Relaxed structures from a DFT study of CH3C(O)2CC(CH2)O adsorbed on Rh(211)

They can include metastable forms and reference structures, such as a clean host or a free molecule. Learned potentials proposed many of the starting structures, and made any amorphous part.

A slab (C5H5O3Rh72), relaxed in rev-vdW-DF2 with the first 36 atoms held:
85
Lattice="10.4379 0 0 -2.0876 10.227 0 0 0 25" pbc="T T F"
Rh 9.394 0.852 6
Rh 7.307 2.557 6
Rh 5.219 4.261 6
Rh 3.131 5.966 6
Rh 1.044 7.67 6
Rh -1.044 9.375 6
Rh 3.479 0 6.778
Rh 1.392 1.704 6.778
Rh -0.696 3.409 6.778
Rh 7.654 5.114 6.778
Rh 5.567 6.818 6.778
Rh 3.479 8.523 6.778
Rh 5.915 0.852 7.556
Rh 3.827 2.557 7.556
Rh 1.74 4.261 7.556
Rh -0.348 5.966 7.556
Rh 8.002 7.67 7.556
Rh 5.915 9.375 7.556
Rh 0 0 8.334
Rh 8.35 1.704 8.334
Rh 6.263 3.409 8.334
Rh 4.175 5.114 8.334
Rh 2.088 6.818 8.334
Rh 0 8.523 8.334
Rh 2.436 0.852 9.112
Rh 0.348 2.557 9.112
Rh 8.698 4.261 9.112
Rh 6.611 5.966 9.112
Rh 4.523 7.67 9.112
Rh 2.436 9.375 9.112
Rh 6.959 0 9.89
Rh 4.871 1.704 9.89
Rh 2.783 3.409 9.89
Rh 0.696 5.114 9.89
Rh -1.392 6.818 9.89
Rh 6.959 8.523 9.89
Rh 7.298 2.551 10.642
Rh 5.215 4.25 10.646
Rh 3.12 5.949 10.642
Rh 1.033 7.664 10.636
Rh 9.391 0.833 10.672
Rh -1.057 9.357 10.669
Rh 1.377 1.674 11.431
Rh 9.728 3.386 11.398
Rh 7.635 5.088 11.408
Rh 5.541 6.796 11.395
Rh 3.449 8.504 11.416
Rh 1.366 10.194 11.447
Rh 5.896 0.834 12.18
Rh 3.817 2.543 12.176
Rh 1.735 4.268 12.185
Rh -0.347 5.96 12.161
Rh 7.988 7.653 12.155
Rh 5.902 9.383 12.164
Rh 2.091 6.802 12.949
Rh 8.343 1.711 13.016
Rh 6.265 3.401 13.021
Rh 4.176 5.111 13.015
Rh 0.009 0.034 13.073
Rh 0.016 8.537 13.107
Rh 0.342 2.626 13.711
Rh 8.697 4.24 13.709
Rh 6.572 5.945 13.705
Rh 4.544 7.67 13.693
Rh 2.446 0.879 13.766
Rh 2.473 9.337 13.831
Rh 4.883 1.715 14.417
Rh 2.792 3.414 14.417
Rh 8.981 6.771 14.392
Rh 6.896 8.427 14.427
Rh 4.864 10.217 14.415
Rh 0.687 5.148 14.466
C -0.298 8.284 15.119
O 8.216 9.821 15.116
C 1.022 7.843 15.635
O 1.931 0.404 15.655
O 1.245 6.582 15.835
C -0.96 9.518 15.784
C 2.097 8.783 15.883
H 1.784 9.742 16.312
H 2.973 8.323 16.355
C -1.282 9.279 17.257
H 8.483 8.416 17.361
H -1.768 10.176 17.664
H -0.357 9.081 17.815

A slab (C5H5O3Rh72), relaxed in rev-vdW-DF2 with the first 36 atoms held:
85
Lattice="10.4379 0 0 -2.0876 10.227 0 0 0 25" pbc="T T F"
Rh 9.394 0.852 6
Rh 7.307 2.557 6
Rh 5.219 4.261 6
Rh 3.131 5.966 6
Rh 1.044 7.67 6
Rh -1.044 9.375 6
Rh 3.479 0 6.778
Rh 1.392 1.704 6.778
Rh -0.696 3.409 6.778
Rh 7.654 5.114 6.778
Rh 5.567 6.818 6.778
Rh 3.479 8.523 6.778
Rh 5.915 0.852 7.556
Rh 3.827 2.557 7.556
Rh 1.74 4.261 7.556
Rh -0.348 5.966 7.556
Rh 8.002 7.67 7.556
Rh 5.915 9.375 7.556
Rh 0 0 8.334
Rh 8.35 1.704 8.334
Rh 6.263 3.409 8.334
Rh 4.175 5.114 8.334
Rh 2.088 6.818 8.334
Rh 0 8.523 8.334
Rh 2.436 0.852 9.112
Rh 0.348 2.557 9.112
Rh 8.698 4.261 9.112
Rh 6.611 5.966 9.112
Rh 4.523 7.67 9.112
Rh 2.436 9.375 9.112
Rh 6.959 0 9.89
Rh 4.871 1.704 9.89
Rh 2.783 3.409 9.89
Rh 0.696 5.114 9.89
Rh -1.392 6.818 9.89
Rh 6.959 8.523 9.89
Rh 9.382 0.845 10.637
Rh 3.123 5.96 10.643
Rh 1.039 7.659 10.646
Rh -1.055 9.361 10.645
Rh 7.289 2.543 10.662
Rh 5.216 4.241 10.674
Rh 1.366 1.687 11.413
Rh 9.716 3.379 11.444
Rh 7.64 5.082 11.432
Rh 5.554 6.792 11.401
Rh 3.46 8.497 11.407
Rh 1.369 10.203 11.394
Rh 5.901 0.837 12.155
Rh 3.814 2.562 12.168
Rh 1.723 4.245 12.182
Rh -0.358 5.956 12.179
Rh 8.006 7.678 12.185
Rh 5.916 9.365 12.158
Rh 4.167 5.117 13.014
Rh 2.089 6.811 13.021
Rh 0.004 8.521 13.018
Rh 8.344 10.206 12.966
Rh 8.361 1.713 13.093
Rh 6.274 3.443 13.081
Rh 2.459 0.849 13.691
Rh 6.605 6.029 13.717
Rh 4.516 7.644 13.709
Rh 2.401 9.357 13.706
Rh 0.368 2.521 13.776
Rh 8.711 4.287 13.765
Rh 4.814 1.62 14.43
Rh 2.763 3.398 14.415
Rh 0.706 5.121 14.42
Rh -1.388 6.828 14.421
Rh 4.812 10.177 14.384
Rh 6.944 8.543 14.471
C 8.063 1.448 15.101
O 6.157 3.002 15.127
O -0.043 1.665 15.649
O 8.249 3.779 15.65
C 9.342 0.928 15.661
C 7.426 2.685 15.782
C 7.319 9.793 16.168
H 8.293 9.532 16.601
H 6.458 9.502 16.791
C 7.122 2.449 17.259
H 6.448 1.588 17.376
H 6.642 3.348 17.669
H 8.057 2.26 17.803

A slab (C5H5O3Rh72), relaxed in rev-vdW-DF2 with the first 36 atoms held:
85
Lattice="10.4379 0 0 -2.0876 10.227 0 0 0 25" pbc="T T F"
Rh 9.394 0.852 6
Rh 7.307 2.557 6
Rh 5.219 4.261 6
Rh 3.131 5.966 6
Rh 1.044 7.67 6
Rh -1.044 9.375 6
Rh 3.479 0 6.778
Rh 1.392 1.704 6.778
Rh -0.696 3.409 6.778
Rh 7.654 5.114 6.778
Rh 5.567 6.818 6.778
Rh 3.479 8.523 6.778
Rh 5.915 0.852 7.556
Rh 3.827 2.557 7.556
Rh 1.74 4.261 7.556
Rh -0.348 5.966 7.556
Rh 8.002 7.67 7.556
Rh 5.915 9.375 7.556
Rh 0 0 8.334
Rh 8.35 1.704 8.334
Rh 6.263 3.409 8.334
Rh 4.175 5.114 8.334
Rh 2.088 6.818 8.334
Rh 0 8.523 8.334
Rh 2.436 0.852 9.112
Rh 0.348 2.557 9.112
Rh 8.698 4.261 9.112
Rh 6.611 5.966 9.112
Rh 4.523 7.67 9.112
Rh 2.436 9.375 9.112
Rh 6.959 0 9.89
Rh 4.871 1.704 9.89
Rh 2.783 3.409 9.89
Rh 0.696 5.114 9.89
Rh -1.392 6.818 9.89
Rh 6.959 8.523 9.89
Rh 9.384 0.844 10.644
Rh 7.302 2.541 10.645
Rh 5.208 4.244 10.634
Rh 3.119 5.954 10.631
Rh 1.033 7.657 10.664
Rh -1.044 9.354 10.688
Rh 1.372 1.69 11.396
Rh 9.721 3.383 11.408
Rh 7.633 5.09 11.392
Rh 5.54 6.798 11.407
Rh 3.458 8.489 11.435
Rh 1.374 10.21 11.397
Rh 5.889 0.812 12.194
Rh 3.823 2.564 12.178
Rh 1.72 4.266 12.193
Rh -0.364 5.948 12.165
Rh 8.015 7.669 12.175
Rh 5.905 9.358 12.179
Rh 4.19 5.091 12.939
Rh 10.431 0.021 13.027
Rh 8.345 1.697 13.035
Rh 6.251 3.395 13.009
Rh 2.145 6.819 13.054
Rh -0.005 8.539 13.112
Rh 2.421 0.932 13.693
Rh 0.338 2.563 13.708
Rh 8.635 4.217 13.686
Rh 6.624 5.941 13.671
Rh 4.579 7.642 13.831
Rh 2.419 9.404 13.771
Rh 4.858 1.704 14.417
Rh 8.93 6.789 14.44
Rh 6.966 8.504 14.408
Rh 4.865 10.217 14.419
Rh 2.785 3.425 14.474
Rh 0.687 5.102 14.482
C 2.058 6.492 15.053
O 0.879 8.636 15.079
C 3.353 6.063 15.614
O 3.589 4.809 15.805
C 1.116 7.444 15.805
O -0.073 6.602 15.85
C 4.367 7.052 15.896
H 5.276 6.651 16.359
H 4.012 7.983 16.351
C 1.436 7.823 17.24
H 2.239 8.57 17.279
H 0.53 8.264 17.678
H 1.724 6.936 17.822

A slab (C5H5O3Rh72), relaxed in rev-vdW-DF2 with the first 36 atoms held:
85
Lattice="10.4379 0 0 -2.0876 10.227 0 0 0 25" pbc="T T F"
Rh 9.394 0.852 6
Rh 7.307 2.557 6
Rh 5.219 4.261 6
Rh 3.131 5.966 6
Rh 1.044 7.67 6
Rh -1.044 9.375 6
Rh 3.479 0 6.778
Rh 1.392 1.704 6.778
Rh -0.696 3.409 6.778
Rh 7.654 5.114 6.778
Rh 5.567 6.818 6.778
Rh 3.479 8.523 6.778
Rh 5.915 0.852 7.556
Rh 3.827 2.557 7.556
Rh 1.74 4.261 7.556
Rh -0.348 5.966 7.556
Rh 8.002 7.67 7.556
Rh 5.915 9.375 7.556
Rh 0 0 8.334
Rh 8.35 1.704 8.334
Rh 6.263 3.409 8.334
Rh 4.175 5.114 8.334
Rh 2.088 6.818 8.334
Rh 0 8.523 8.334
Rh 2.436 0.852 9.112
Rh 0.348 2.557 9.112
Rh 8.698 4.261 9.112
Rh 6.611 5.966 9.112
Rh 4.523 7.67 9.112
Rh 2.436 9.375 9.112
Rh 6.959 0 9.89
Rh 4.871 1.704 9.89
Rh 2.783 3.409 9.89
Rh 0.696 5.114 9.89
Rh -1.392 6.818 9.89
Rh 6.959 8.523 9.89
Rh 9.387 0.85 10.649
Rh 7.307 2.545 10.649
Rh -1.06 9.362 10.648
Rh 5.202 4.246 10.669
Rh 3.114 5.953 10.673
Rh 1.033 7.661 10.65
Rh 1.373 1.68 11.396
Rh 9.73 3.398 11.398
Rh 7.645 5.087 11.393
Rh 5.543 6.783 11.386
Rh 3.456 8.5 11.407
Rh 1.373 10.194 11.404
Rh 5.92 0.834 12.185
Rh 3.829 2.537 12.165
Rh 1.727 4.265 12.175
Rh -0.313 5.961 12.206
Rh 7.997 7.671 12.172
Rh 5.906 9.397 12.185
Rh 10.423 0.009 13.027
Rh 6.274 3.391 13.012
Rh -0.027 8.512 12.986
Rh 8.328 1.688 13.053
Rh 4.215 5.111 13.081
Rh 2.102 6.856 13.189
Rh 2.394 0.871 13.69
Rh 0.323 2.548 13.696
Rh 8.694 4.244 13.701
Rh 6.655 5.937 13.696
Rh 4.596 7.627 13.692
Rh 2.328 9.438 13.792
Rh 4.844 1.721 14.406
Rh 2.715 3.305 14.424
Rh 9.012 6.782 14.412
Rh 6.972 8.467 14.414
Rh 0.663 5.082 14.492
Rh 4.81 10.133 14.486
C 3.136 7.181 15.001
O 3.841 4.87 15.133
C 2.932 8.511 15.678
H 0.765 8.403 15.822
C 1.633 9.067 15.838
C 3.116 5.906 15.853
O 1.79 5.518 16.056
O 4.01 9.167 16.128
H 1.541 9.976 16.438
H 4.845 6.381 17.058
C 3.804 6.063 17.205
H 3.785 5.094 17.721
H 3.278 6.81 17.814
